Relaxed point defects in CaGa2O4 (Pna21)

Each is one defect in a periodic cell, named by the atoms that it adds and removes. Nearby atoms may have rearranged, and its site needn't be the most stable one. Unless it was free, the lattice is the bulk crystal's, which may come from another functional.

One O vacancy (Ca16Ga32O63, charge +2), loosely relaxed in r2SCAN:
111
Lattice="0 7.7285 9.1334 0 7.7285 -9.1334 -10.3291 7.7285 0" pbc="T T T"
Ga -6.44 13.797 -7.573
O -8.307 13.88 -7.552
O -4.755 10.378 -7.278
O -9.916 16.882 -6.86
O -3.158 7.991 -6.241
O -8.325 11.463 -6.153
O -0.535 5.879 -5.954
Ga -9.062 13.169 -5.978
Ga -3.663 9.764 -5.94
O -1.953 10.459 -5.918
O -5.668 13.457 -5.92
Ca -6.303 11.497 -4.662
Ca -1.39 7.629 -4.612
O -3.052 13.465 -4.439
O -8.434 13.865 -4.403
O -4.234 10.504 -4.32
Ca -6.816 15.364 -4.103
O -9.55 18.695 -4.086
Ca -1.887 11.6 -4.038
O -9.921 11.45 -3.645
O -4.67 15.618 -3.585
O -4.912 7.848 -3.517
Ga -4.248 6.216 -3.011
O -5.716 12.968 -2.953
Ga -9.414 13.113 -3.039
Ga -4.152 13.941 -3.034
O -2.142 9.183 -2.9
Ga -4.015 9.318 -2.906
Ga -9.109 9.966 -2.934
O -7.034 17.565 -2.91
O -0.602 6.4 -2.836
O -7.247 9.896 -2.825
Ga -8.689 18.116 -2.488
O -8.44 19.965 -1.811
O -2.035 11.68 -1.665
O -2.035 4.065 -1.649
O -7.145 15.178 -1.642
O -7.375 7.328 -1.547
O -8.491 12.822 -1.506
Ga -6.731 13.385 -1.489
Ga -1.629 5.87 -1.412
O -3.418 6.387 -1.389
Ga -1.367 9.969 -1.398
Ga -1.527 13.452 -1.426
O -3.268 14.095 -1.45
Ga -1.294 2.394 -1.342
Ga -6.552 9.035 -1.292
Ga -6.298 16.78 -1.32
O -9.872 17.382 -1.342
O -4.758 9.551 -1.213
O -9.82 9.709 -1.233
O -4.542 17.335 -1.242
Ca -9.137 15.523 -0.077
Ca -4.004 3.874 0.004
O -0.883 14.39 0.046
O -6.224 4.894 0.121
O -0.963 6.722 0.095
Ca -4.003 11.496 0.054
O -6.094 12.601 0.067
O -7.258 17.404 0.15
O -2.156 9.628 0.241
O -2.047 1.94 0.291
Ca -9.204 7.909 0.26
O -7.384 9.553 0.307
Ca -8.517 11.528 0.285
Ca -3.289 15.514 0.341
Ca -3.429 7.762 0.423
Ca -8.491 19.263 0.57
O -0.374 11.766 0.915
O -5.471 15.383 0.902
O -0.315 4.067 1.043
O -5.588 7.633 1.166
Ga -6.313 13.838 1.441
Ga -1.228 5.586 1.549
Ga -1.234 13.257 1.515
O -8.142 14.148 1.462
O -3.09 5.472 1.58
Ga -0.963 10.141 1.56
O -3.088 13.211 1.555
Ga -6.167 16.946 1.594
Ga -1.003 2.496 1.696
O -9.749 16.893 1.736
Ga -6.276 9.237 1.763
O -4.803 10.337 1.967
O -8.127 11.672 2.619
O -3.127 7.931 2.899
Ga -8.907 13.343 2.913
O -0.367 5.999 3.136
Ga -3.876 6.226 3.113
O -5.607 13.489 3.112
Ga -3.846 13.995 3.088
Ga -3.567 9.707 3.191
O -1.819 10.336 3.155
O -7.008 16.832 3.216
Ga -8.795 17.387 3.221
O -7.175 9.242 3.411
Ga -8.81 10.15 3.355
Ca -6.15 11.566 4.35
Ca -1.205 7.69 4.549
O -8.172 13.564 4.613
O -3.077 13.564 4.73
O -4.077 10.551 4.783
O -9.393 16.512 4.758
Ca -1.814 11.662 5.003
Ca -7.069 15.482 5.037
Ga -9.331 12.875 5.787
O -0.573 5.946 6.121
Ga -3.823 9.374 6.199
O -1.968 9.239 6.277
O -5.698 12.821 6.265
Ga -6.811 13.287 7.63

One O vacancy (Ca16Ga32O63, charge +1, atomic moments summing to 0.6 μB), loosely relaxed in r2SCAN:
111
Lattice="0 7.7285 9.1334 0 7.7285 -9.1334 -10.3291 7.7285 0" pbc="T T T"
Ga -6.396 13.776 -7.577
O -8.264 13.858 -7.557
O -4.715 10.304 -7.342
O -3.156 7.956 -6.221
Ga -3.636 9.743 -5.973
O -1.901 10.38 -5.973
Ga -9.028 13.141 -5.991
O -0.481 5.912 -5.915
O -5.633 13.455 -5.913
Ca -1.352 7.657 -4.584
Ca -6.338 11.543 -4.618
O -4.239 10.514 -4.385
O -3.018 13.52 -4.39
O -8.288 13.663 -4.387
Ca -1.876 11.586 -4.107
Ca -6.89 15.387 -4.116
O -9.928 19.078 -3.752
O -9.968 11.429 -3.626
O -4.745 15.613 -3.565
O -4.891 7.854 -3.545
Ga -4.219 6.231 -3.006
Ga -3.998 9.342 -2.956
Ga -9.111 9.947 -2.961
Ga -9.379 13.064 -3.023
Ga -4.159 13.962 -3.002
O -2.126 9.261 -2.922
O -7.246 9.895 -2.893
O -5.656 12.901 -2.861
O -7.167 17.618 -2.94
O -0.505 6.442 -2.799
Ga -8.833 18.226 -2.542
O -2.032 4.111 -1.664
O -1.981 11.797 -1.706
O -8.419 20.053 -1.716
O -7.321 7.328 -1.613
O -7.163 15.166 -1.645
O -8.468 12.747 -1.479
Ga -1.31 2.418 -1.387
Ga -1.582 5.9 -1.407
O -3.348 6.479 -1.418
Ga -6.515 9.044 -1.374
Ga -1.337 10.069 -1.427
Ga -6.729 13.372 -1.448
Ga -1.549 13.578 -1.392
O -3.31 14.158 -1.401
Ga -6.392 16.826 -1.381
O -4.74 9.604 -1.279
O -9.853 9.673 -1.286
O -9.863 17.414 -1.275
O -4.636 17.384 -1.293
Ca -3.976 3.856 -0.002
Ca -3.994 11.538 0.005
Ca -9.136 15.504 -0.034
O -6.181 4.855 0.131
O -0.964 6.744 0.133
Ca -9.173 7.845 0.112
O -6.114 12.58 0.116
O -0.945 14.451 0.137
O -2.113 1.993 0.228
O -7.331 9.538 0.218
O -2.149 9.712 0.201
O -7.279 17.351 0.166
Ca -3.359 7.799 0.423
Ca -8.505 11.476 0.381
Ca -3.307 15.533 0.404
Ca -8.466 19.254 0.548
O -0.331 4.085 1.001
O -5.525 7.564 1.038
O -0.334 11.81 0.971
O -5.483 15.298 0.976
Ga -0.964 10.179 1.546
Ga -6.366 13.782 1.514
O -8.213 13.98 1.541
Ga -0.975 2.472 1.607
O -3.081 5.462 1.609
Ga -1.221 5.582 1.573
Ga -6.194 9.175 1.636
O -3.086 13.176 1.604
Ga -1.232 13.285 1.57
Ga -6.152 16.903 1.575
O -9.799 16.857 1.748
O -4.728 10.283 1.827
O -9.838 9.127 1.893
O -8.21 11.466 2.792
O -3.12 7.946 2.907
Ga -8.959 13.156 3.033
O -8.31 19.153 2.955
Ga -3.847 6.238 3.138
O -1.839 10.362 3.136
Ga -3.866 13.968 3.116
O -0.407 5.928 3.203
Ga -3.584 9.728 3.154
O -5.627 13.442 3.178
O -7.015 16.779 3.178
Ga -8.788 17.359 3.191
O -7.045 9.059 3.258
Ga -8.808 9.76 3.324
Ca -6.276 11.544 4.419
Ca -1.197 7.739 4.543
O -4.161 10.545 4.73
O -8.191 13.544 4.688
O -3.043 13.566 4.745
O -9.391 16.507 4.729
Ca -1.848 11.631 5.008
Ca -7.055 15.451 4.998
Ga -9.402 13.07 5.957
O -2.034 9.323 6.218
Ga -3.892 9.388 6.165
O -5.631 12.799 6.308
O -0.467 6.412 6.356
Ga -6.771 13.284 7.649

One Ca vacancy (Ca15Ga32O64, charge -2), loosely relaxed in r2SCAN:
111
Lattice="0 7.7285 9.1334 0 7.7285 -9.1334 -10.3291 7.7285 0" pbc="T T T"
Ga -6.389 13.788 -7.562
O -8.251 13.851 -7.527
O -4.622 10.277 -7.389
O -9.949 16.636 -7.212
O -3.054 7.994 -6.222
Ga -3.539 9.784 -5.992
O -1.828 10.458 -5.99
Ga -9.018 13.065 -6.001
O -0.469 5.821 -5.915
O -5.625 13.412 -5.92
Ca -1.156 7.745 -4.638
Ca -6.376 11.551 -4.601
O -4.204 10.58 -4.436
O -8.228 13.431 -4.369
O -3.096 13.572 -4.363
O -9.314 16.412 -4.375
Ca -1.882 11.695 -4.12
Ca -7.03 15.337 -4.079
O -4.853 7.918 -3.651
O -4.845 15.662 -3.627
O -10.037 11.39 -3.487
O -10.112 19.057 -3.421
Ga -4.204 6.311 -3.04
O -2.113 9.321 -2.952
Ga -3.979 9.395 -3.005
Ga -9.124 9.88 -2.994
Ga -9.377 13.028 -2.962
Ga -4.253 14.038 -2.989
Ga -9.096 17.605 -2.967
O -0.563 6.363 -2.88
O -7.285 10.066 -2.928
O -7.24 17.75 -2.898
O -5.725 12.945 -2.828
O -7.208 7.501 -1.742
O -2.048 4.107 -1.635
O -2.105 11.835 -1.631
O -7.102 15.236 -1.624
Ga -1.311 2.396 -1.452
O -9.972 9.369 -1.455
Ga -1.296 10.141 -1.463
O -3.299 14.333 -1.46
O -8.48 20.511 -1.472
Ga -1.583 5.898 -1.436
O -3.332 6.526 -1.446
Ga -6.559 9.242 -1.41
O -4.755 9.721 -1.359
Ga -6.792 13.378 -1.366
Ga -1.585 13.619 -1.423
Ga -6.456 16.945 -1.394
O -8.596 13.07 -1.335
O -9.877 17.246 -1.317
O -4.669 17.458 -1.332
Ca -3.968 3.885 -0.02
Ca -9.14 7.82 0.032
Ca -3.969 11.553 0.002
Ca -9.112 15.297 -0.034
O -6.137 4.895 0.126
O -0.994 6.684 0.139
O -5.935 12.716 0.112
O -0.966 14.445 0.13
O -2.022 2.098 0.246
O -7.368 9.507 0.211
O -2.121 9.697 0.161
O -7.236 17.345 0.242
Ca -3.303 7.795 0.422
Ca -3.256 15.601 0.427
Ca -8.475 19.243 0.405
O -0.337 11.775 0.926
O -5.443 7.513 1.005
O -5.378 15.265 1.162
O -0.031 4.171 1.364
Ga -6.17 9.145 1.533
Ga -0.956 10.144 1.525
Ga -0.819 2.536 1.605
O -3.07 5.456 1.622
Ga -1.207 5.565 1.625
O -3.071 13.197 1.611
Ga -1.217 13.26 1.551
Ga -6.37 13.742 1.577
Ga -6.084 16.889 1.612
O -9.832 16.769 1.726
O -4.696 10.231 1.76
O -8.17 14.035 1.757
O -3.105 7.96 2.91
Ga -9.079 12.873 2.929
O -8.344 19.085 2.869
Ga -3.866 6.264 3.137
O -7.02 8.746 3.104
Ga -8.717 9.489 3.149
Ga -3.6 9.745 3.145
O -1.862 10.411 3.095
Ga -3.857 14.037 3.103
Ga -8.75 17.281 3.112
O -8.228 11.24 3.197
O -6.95 16.82 3.22
O -0.456 5.947 3.271
O -5.602 13.447 3.255
Ca -1.172 7.71 4.57
Ca -6.386 11.635 4.574
O -4.214 10.584 4.689
O -8.275 13.42 4.673
O -3.049 13.587 4.728
O -9.365 16.482 4.67
Ca -7.047 15.292 4.915
Ca -1.843 11.7 4.968
Ga -3.96 9.412 6.117
Ga -9.372 12.986 6.061
O -2.11 9.352 6.164
O -0.525 6.333 6.293
O -5.647 12.93 6.339
Ga -6.756 13.456 7.704

One Ca vacancy (Ca15Ga32O64, charge -1, atomic moments summing to 0.9 μB), loosely relaxed in r2SCAN:
111
Lattice="0 7.7285 9.1334 0 7.7285 -9.1334 -10.3291 7.7285 0" pbc="T T T"
Ga -6.398 13.788 -7.566
O -8.256 13.865 -7.517
O -4.633 10.284 -7.383
O -9.929 16.674 -7.213
O -3.058 8 -6.221
Ga -3.543 9.789 -5.992
O -1.832 10.474 -5.995
Ga -9.02 13.053 -6.003
O -0.468 5.822 -5.909
O -5.641 13.448 -5.914
Ca -1.174 7.728 -4.622
Ca -6.375 11.549 -4.604
O -4.197 10.586 -4.43
O -8.228 13.417 -4.368
O -3.091 13.574 -4.364
O -9.314 16.395 -4.359
Ca -1.896 11.684 -4.107
Ca -7.013 15.314 -4.092
O -4.861 7.931 -3.636
O -4.846 15.655 -3.603
O -10.041 11.373 -3.471
O -10.085 19.029 -3.494
Ga -4.207 6.321 -3.039
Ga -3.977 9.404 -2.999
Ga -9.117 9.861 -2.989
Ga -9.383 13.016 -2.973
Ga -4.244 14.026 -2.982
O -0.552 6.366 -2.869
O -2.112 9.31 -2.941
O -7.28 10.077 -2.924
Ga -9.086 17.591 -2.949
O -7.231 17.744 -2.9
O -5.718 12.934 -2.824
O -7.233 7.51 -1.731
O -2.05 4.108 -1.64
O -2.077 11.826 -1.636
O -7.109 15.223 -1.645
Ga -1.298 2.406 -1.451
O -8.48 20.496 -1.497
Ga -1.594 5.9 -1.442
O -3.346 6.516 -1.441
Ga -6.548 9.243 -1.423
O -9.96 9.374 -1.44
Ga -1.308 10.12 -1.444
Ga -6.775 13.376 -1.366
Ga -1.573 13.615 -1.421
O -3.294 14.309 -1.449
Ga -6.448 16.93 -1.397
O -4.748 9.716 -1.345
O -8.589 13.08 -1.344
O -9.875 17.268 -1.305
O -4.665 17.447 -1.32
Ca -3.971 3.88 -0.019
Ca -9.143 7.819 0.034
Ca -3.956 11.566 0.003
Ca -9.116 15.319 -0.036
O -6.144 4.9 0.121
O -1.002 6.693 0.129
O -5.944 12.699 0.115
O -0.956 14.443 0.131
O -2.015 2.111 0.248
O -7.356 9.526 0.207
O -2.129 9.697 0.18
O -7.244 17.327 0.231
Ca -3.331 7.803 0.415
Ca -3.249 15.606 0.423
Ca -8.481 19.229 0.396
O -0.335 11.773 0.941
O -5.489 7.532 0.979
O -5.378 15.268 1.131
O -0.028 4.196 1.382
Ga -6.161 9.169 1.536
Ga -0.951 10.14 1.537
Ga -0.827 2.549 1.607
O -3.093 5.456 1.617
Ga -1.24 5.589 1.61
O -3.069 13.196 1.618
Ga -1.216 13.261 1.556
Ga -6.359 13.751 1.568
Ga -6.086 16.886 1.603
O -8.164 14.039 1.73
O -9.829 16.761 1.732
O -4.697 10.254 1.776
Ga -9.132 12.906 2.849
O -3.128 7.957 2.896
O -8.335 19.076 2.867
Ga -3.869 6.259 3.143
O -7.009 8.839 3.128
Ga -3.591 9.743 3.147
O -1.848 10.387 3.115
Ga -3.854 14.041 3.103
Ga -8.742 17.27 3.116
O -0.479 5.981 3.247
Ga -8.74 9.48 3.191
O -8.236 11.276 3.235
O -6.945 16.798 3.215
O -5.609 13.463 3.258
Ca -1.181 7.728 4.569
Ca -6.296 11.602 4.586
O -8.304 13.359 4.614
O -4.186 10.572 4.706
O -3.051 13.592 4.733
O -9.344 16.456 4.678
Ca -7.016 15.262 4.89
Ca -1.846 11.695 4.972
Ga -3.945 9.397 6.136
Ga -9.388 12.955 6.05
O -2.098 9.339 6.179
O -0.52 6.318 6.279
O -5.679 12.968 6.311
Ga -6.765 13.465 7.706

One Ga vacancy (Ca16Ga31O64, charge -3), loosely relaxed in r2SCAN:
111
Lattice="0 7.7285 9.1334 0 7.7285 -9.1334 -10.3291 7.7285 0" pbc="T T T"
Ga -6.398 13.727 -7.598
O -8.246 13.866 -7.491
O -4.718 10.188 -7.387
O -10.176 16.413 -7.141
O -3.05 8.035 -6.228
O -1.964 10.612 -6.055
Ga -3.608 9.795 -5.985
Ga -8.996 13.047 -5.984
O -5.613 13.338 -5.968
O -0.461 5.755 -5.903
Ca -0.903 7.838 -4.825
Ca -6.386 11.528 -4.586
O -4.229 10.562 -4.401
O -8.147 13.442 -4.379
O -3.086 13.557 -4.374
Ca -7.085 15.566 -4.26
Ca -1.849 11.673 -4.111
O -9.235 16.173 -4.099
O -4.831 7.907 -3.609
O -9.982 11.407 -3.578
O -10.012 19.051 -3.601
O -4.871 15.653 -3.505
Ga -4.202 6.262 -3.054
O -2.047 9.348 -2.984
Ga -3.91 9.361 -3.001
Ga -9.134 9.903 -2.968
Ga -9.368 13.073 -3.03
Ga -4.251 14.011 -3.006
Ga -9.075 17.575 -3.013
O -0.577 6.331 -2.91
O -7.284 10.021 -2.862
O -7.215 17.835 -2.855
O -5.654 12.847 -2.757
O -2.086 4.089 -1.663
O -7.205 7.457 -1.706
O -2.06 11.806 -1.66
O -7.174 15.245 -1.655
Ga -1.609 5.894 -1.468
O -3.34 6.556 -1.451
Ga -1.268 10.121 -1.45
Ga -1.341 2.399 -1.375
Ga -6.49 9.136 -1.404
O -4.714 9.672 -1.354
O -8.532 12.901 -1.405
Ga -6.754 13.467 -1.412
Ga -1.602 13.6 -1.439
O -3.368 14.176 -1.402
Ga -6.473 16.943 -1.404
O -8.54 20.512 -1.424
O -9.876 9.634 -1.285
O -4.678 17.398 -1.266
O -9.803 17.451 -1.272
Ca -4.002 11.655 -0.106
Ca -3.98 3.801 0.031
Ca -9.159 15.517 -0.03
O -6.138 4.852 0.1
O -0.912 6.612 0.096
O -2.054 9.609 0.13
O -6.175 12.628 0.139
O -0.966 14.408 0.096
O -2.15 2.025 0.24
Ca -9.205 7.795 0.213
O -7.313 9.535 0.238
Ca -8.481 11.437 0.344
O -7.269 17.266 0.255
Ca -3.42 7.878 0.43
Ca -3.349 15.565 0.423
Ca -8.596 19.116 0.381
O -0.249 3.964 1.049
O -5.587 7.544 1.008
O -0.432 11.752 0.976
O -5.42 15.121 1.207
Ga -1.204 5.452 1.536
O -4.472 10.164 1.503
O -3.071 5.44 1.577
Ga -6.104 9.244 1.607
Ga -1.084 10.142 1.606
O -3.096 13.244 1.611
Ga -1.243 13.281 1.564
Ga -6.153 16.739 1.638
Ga -0.922 2.333 1.662
Ga -6.511 13.601 1.725
O -8.182 14.493 1.785
O -9.87 16.857 1.763
O -7.727 11.985 2.435
O -3.228 7.92 2.921
O -8.333 19.078 2.859
Ga -8.929 13.277 3.029
Ga -3.861 6.195 3.109
Ga -3.876 14.096 3.113
O -0.424 5.917 3.153
Ga -3.871 9.683 3.208
O -1.975 10.24 3.182
Ga -8.766 17.285 3.157
O -6.958 16.845 3.289
O -6.112 9.332 3.411
O -5.603 13.517 3.371
Ca -1.25 7.744 4.497
Ca -6.387 11.519 4.458
O -3.057 13.569 4.71
O -9.404 16.476 4.718
O -4.109 10.636 4.821
O -8.265 13.471 4.768
Ca -1.847 11.698 4.929
Ca -6.977 15.301 4.962
Ga -9.406 12.959 6.104
O -0.579 6.3 6.236
Ga -3.929 9.401 6.187
O -2.072 9.224 6.278
O -5.677 12.914 6.306
Ga -6.786 13.389 7.681

One Ga vacancy (Ca16Ga31O64, charge -2, atomic moments summing to 0.8 μB), loosely relaxed in r2SCAN:
111
Lattice="0 7.7285 9.1334 0 7.7285 -9.1334 -10.3291 7.7285 0" pbc="T T T"
Ga -6.399 13.748 -7.588
O -8.249 13.905 -7.476
O -4.713 10.176 -7.408
O -10.211 16.377 -7.057
O -3.065 8.026 -6.216
Ga -3.638 9.786 -5.982
O -1.976 10.578 -6.023
Ga -9.003 13.078 -5.975
O -0.478 5.749 -5.889
O -5.625 13.383 -5.945
Ca -1.098 7.731 -4.729
Ca -6.393 11.548 -4.576
O -4.255 10.562 -4.404
O -8.175 13.49 -4.363
O -3.074 13.556 -4.368
Ca -7.023 15.545 -4.285
O -9.31 16.244 -4.31
Ca -1.864 11.668 -4.1
O -10.003 19.075 -3.666
O -4.846 7.895 -3.591
O -10 11.413 -3.545
O -4.848 15.651 -3.507
Ga -9.095 17.602 -3.083
Ga -4.202 6.255 -3.039
O -2.081 9.342 -2.991
Ga -3.947 9.369 -2.996
Ga -9.134 9.903 -2.967
Ga -9.368 13.066 -3.008
Ga -4.227 14.011 -2.991
O -7.284 10.009 -2.862
O -7.243 17.771 -2.926
O -0.525 6.404 -2.845
O -5.645 12.862 -2.759
O -7.242 7.451 -1.674
O -2.031 11.807 -1.66
O -7.193 15.245 -1.714
O -2.062 4.095 -1.642
Ga -1.283 10.101 -1.461
Ga -1.321 2.402 -1.374
Ga -1.598 5.899 -1.443
O -3.33 6.552 -1.442
Ga -6.503 9.132 -1.389
O -8.522 12.907 -1.394
Ga -6.746 13.478 -1.412
Ga -1.575 13.604 -1.419
O -3.343 14.175 -1.388
Ga -6.485 16.937 -1.435
O -9.82 17.38 -1.372
O -8.536 20.485 -1.43
O -9.866 9.612 -1.278
O -4.73 9.677 -1.343
O -4.695 17.415 -1.287
Ca -3.998 11.658 -0.107
Ca -4.001 3.815 0.021
Ca -9.159 15.499 -0.039
O -6.156 4.854 0.121
O -0.908 6.601 0.126
Ca -9.143 7.759 0.134
O -2.044 9.598 0.127
O -6.169 12.628 0.135
O -0.935 14.43 0.12
O -7.273 17.263 0.221
O -2.103 1.995 0.255
O -7.335 9.533 0.252
Ca -3.418 7.875 0.437
Ca -8.447 11.473 0.355
Ca -3.362 15.557 0.431
Ca -8.582 19.116 0.402
O -5.592 7.554 0.983
O -0.427 11.758 0.957
O -0.218 3.953 1.106
O -5.436 15.118 1.184
O -4.469 10.17 1.507
O -3.067 5.411 1.598
Ga -1.198 5.451 1.565
Ga -6.1 9.248 1.607
Ga -1.068 10.143 1.594
O -3.09 13.244 1.612
Ga -1.237 13.276 1.566
Ga -6.161 16.739 1.614
Ga -0.945 2.361 1.691
Ga -6.511 13.598 1.727
O -9.833 16.892 1.726
O -8.194 14.46 1.757
O -7.709 11.969 2.457
O -3.222 7.914 2.913
O -8.329 19.107 2.882
Ga -8.919 13.269 3.033
Ga -3.854 6.191 3.12
Ga -3.872 14.076 3.12
Ga -8.762 17.307 3.15
O -0.413 5.916 3.175
Ga -3.845 9.68 3.196
O -1.954 10.23 3.174
O -6.961 16.849 3.265
O -6.138 9.322 3.408
O -5.595 13.519 3.373
Ca -6.375 11.517 4.443
Ca -1.242 7.741 4.503
O -3.022 13.597 4.73
O -9.405 16.494 4.707
O -4.103 10.636 4.801
O -8.248 13.486 4.769
Ca -1.857 11.667 4.929
Ca -6.988 15.328 4.956
Ga -9.394 12.971 6.095
Ga -3.923 9.41 6.179
O -0.552 6.323 6.263
O -2.065 9.25 6.275
O -5.663 12.891 6.328
Ga -6.785 13.381 7.686

One interstitial O atom (Ca16Ga32O65, charge -2), loosely relaxed in r2SCAN:
113
Lattice="0 7.7285 9.1334 0 7.7285 -9.1334 -10.3291 7.7285 0" pbc="T T T"
Ga -6.425 13.764 -7.617
O -8.291 13.856 -7.537
O -4.618 10.311 -7.36
O -3.104 7.994 -6.179
Ga -3.565 9.791 -5.955
O -1.835 10.43 -5.956
Ga -8.985 13.032 -6.01
O -5.668 13.419 -5.964
O -0.461 5.734 -5.891
Ca -1.203 7.709 -4.576
Ca -6.321 11.602 -4.601
O -9.405 16.46 -4.462
O -4.175 10.61 -4.396
O -8.183 13.47 -4.39
O -3.067 13.852 -4.401
Ca -1.781 11.882 -4.227
Ca -6.982 15.368 -4.195
O -9.933 11.337 -3.661
O -9.987 19.115 -3.627
O -4.817 7.928 -3.504
O -4.973 15.786 -3.229
Ga -4.185 6.293 -2.952
Ga -3.927 9.439 -2.961
Ga -9.05 9.867 -3.019
Ga -9.336 12.965 -3.043
Ga -9.115 17.626 -3.027
O -7.251 17.684 -3.019
O -0.513 6.273 -2.913
O -2.083 9.232 -2.908
O -7.204 9.968 -2.942
Ga -4.173 14.153 -2.94
O -5.602 12.986 -2.845
O -1.962 4.035 -1.738
O -7.314 7.466 -1.702
O -2.039 11.807 -1.733
O -7.251 15.195 -1.67
O -8.444 12.715 -1.473
Ga -6.729 13.422 -1.457
Ga -6.394 16.88 -1.532
Ga -1.297 2.335 -1.447
Ga -1.509 5.808 -1.428
O -3.311 6.328 -1.351
Ga -6.496 9.134 -1.376
O -9.859 9.537 -1.388
Ga -1.332 10.103 -1.41
Ga -1.523 13.559 -1.382
O -3.257 14.232 -1.367
O -9.864 17.339 -1.357
O -8.49 20.421 -1.428
O -4.739 9.75 -1.33
O -4.705 17.653 -1.313
Ca -9.055 15.468 -0.061
Ca -3.936 3.967 0.007
O -0.813 6.728 -0.029
Ca -3.985 11.568 0.002
O -6.137 4.831 0.13
Ca -9.132 7.774 0.053
O -2.236 9.672 0.137
O -6.112 12.66 0.117
O -7.206 17.291 0.113
O -2.066 2.033 0.217
O -7.277 9.609 0.23
O -0.905 14.299 0.208
Ca -8.647 19.036 0.395
Ca -3.313 7.732 0.458
Ca -8.468 11.525 0.467
Ca -3.158 15.495 0.521
O -5.628 7.491 0.674
O -0.482 11.496 1.017
O -5.383 15.274 0.973
O -0.315 4.327 1.097
Ga -6.048 16.917 1.496
Ga -0.969 2.692 1.573
Ga -6.026 9.063 1.607
Ga -1.085 9.66 1.65
Ga -1.219 13.035 1.593
Ga -6.346 13.817 1.563
O -9.599 16.91 1.619
O -3.069 5.575 1.669
Ga -1.181 6.013 1.704
O -9.881 9.228 1.697
O -3.082 13.197 1.662
O -8.21 13.86 1.66
O -4.885 10.531 1.839
O -1.619 7.838 2.263
O -4.315 8.191 2.87
O -8.203 11.32 2.931
O -8.198 19.091 2.896
O -7.137 8.736 3.021
Ga -3.936 6.402 3.107
Ga -8.772 9.552 3.114
O -6.894 16.686 3.115
Ga -8.649 17.3 3.117
Ga -3.743 9.911 3.163
O -1.97 10.368 3.154
Ga -9 12.991 3.151
Ga -3.841 14.016 3.167
O -5.626 13.55 3.255
O -0.426 5.687 3.441
Ca -1.105 7.722 4.533
Ca -6.368 11.673 4.568
O -9.286 16.447 4.649
O -4.23 10.701 4.786
O -8.153 13.439 4.767
O -3.04 13.603 4.785
Ca -1.766 11.731 4.937
Ca -6.957 15.352 4.97
Ga -9.334 12.998 6.119
O -2.092 9.254 6.196
Ga -3.923 9.547 6.195
O -0.473 6.358 6.345
O -5.692 12.987 6.329
Ga -6.782 13.419 7.75

One interstitial O atom (Ca16Ga32O65, charge -1, atomic moments summing to 0.9 μB), loosely relaxed in r2SCAN:
113
Lattice="0 7.7285 9.1334 0 7.7285 -9.1334 -10.3291 7.7285 0" pbc="T T T"
Ga -6.416 13.819 -7.586
O -8.277 13.889 -7.523
O -4.627 10.302 -7.376
O -3.137 7.973 -6.194
Ga -3.579 9.769 -5.972
O -1.823 10.348 -5.955
Ga -8.997 13.064 -6.004
O -0.468 5.772 -5.9
O -5.659 13.459 -5.93
Ca -1.202 7.719 -4.604
Ca -6.35 11.598 -4.595
O -9.375 16.458 -4.451
O -4.199 10.595 -4.424
O -8.193 13.481 -4.38
O -3.039 13.67 -4.371
Ca -1.791 11.745 -4.187
Ca -7.007 15.388 -4.159
O -9.953 11.365 -3.643
O -9.972 19.124 -3.611
O -4.837 7.93 -3.497
O -4.897 15.699 -3.438
Ga -3.94 9.443 -2.977
Ga -9.099 9.869 -3.033
O -7.248 9.97 -2.983
Ga -9.352 12.991 -3.031
Ga -4.185 14.075 -2.966
Ga -9.111 17.628 -3.015
O -7.248 17.699 -2.99
Ga -4.192 6.299 -2.949
O -0.532 6.301 -2.894
O -2.089 9.285 -2.942
O -5.628 12.939 -2.813
O -1.999 4.05 -1.705
O -7.278 7.475 -1.68
O -2.041 11.817 -1.725
O -7.207 15.224 -1.667
Ga -1.325 2.341 -1.45
Ga -6.432 16.927 -1.476
Ga -1.529 5.826 -1.419
O -3.31 6.382 -1.352
Ga -6.506 9.167 -1.443
O -9.885 9.545 -1.394
O -4.76 9.784 -1.356
Ga -1.334 10.112 -1.418
O -8.475 12.797 -1.445
Ga -6.731 13.438 -1.434
Ga -1.545 13.574 -1.383
O -3.284 14.233 -1.39
O -9.878 17.319 -1.362
O -8.472 20.444 -1.404
O -4.692 17.549 -1.341
Ca -9.064 15.468 -0.063
Ca -3.946 3.927 -0.022
O -0.821 6.695 0.027
Ca -9.175 7.749 0.007
Ca -3.99 11.586 -0.024
O -2.229 9.683 0.133
O -6.133 12.649 0.137
O -7.227 17.339 0.149
O -2.081 2.001 0.209
O -6.103 4.892 0.158
O -7.322 9.639 0.156
O -0.944 14.335 0.201
Ca -8.618 19.1 0.435
Ca -3.306 7.74 0.475
Ca -8.492 11.551 0.451
Ca -3.222 15.495 0.499
O -5.562 7.561 0.828
O -0.466 11.583 0.961
O -5.44 15.277 0.985
O -0.318 4.223 1.081
Ga -6.139 9.171 1.513
Ga -6.076 16.92 1.527
Ga -0.959 2.587 1.572
Ga -1.07 9.847 1.607
Ga -1.246 13.088 1.594
O -3.113 13.185 1.648
Ga -6.373 13.81 1.578
O -9.647 16.917 1.618
O -3.041 5.53 1.66
Ga -1.167 5.837 1.676
O -9.842 9.168 1.711
O -8.239 13.861 1.663
O -4.833 10.435 1.801
O -1.516 7.894 2.238
O -3.64 8.082 2.909
O -8.202 11.318 2.924
O -8.238 19.107 2.9
O -7.05 8.809 3.056
Ga -8.745 9.544 3.126
O -1.964 10.495 3.1
O -6.933 16.711 3.136
Ga -8.692 17.314 3.121
Ga -3.893 6.256 3.151
Ga -3.704 9.919 3.152
Ga -8.988 12.99 3.17
Ga -3.858 13.997 3.164
O -5.644 13.528 3.26
O -0.425 5.698 3.404
Ca -1.143 7.681 4.584
Ca -6.373 11.66 4.591
O -9.343 16.452 4.638
O -4.245 10.663 4.759
O -8.163 13.445 4.783
O -3.056 13.599 4.787
Ca -1.788 11.735 4.971
Ca -6.973 15.357 4.964
Ga -3.939 9.466 6.145
Ga -9.33 13.004 6.147
O -2.092 9.28 6.166
O -0.443 6.392 6.389
O -5.672 12.956 6.354
Ga -6.76 13.429 7.758
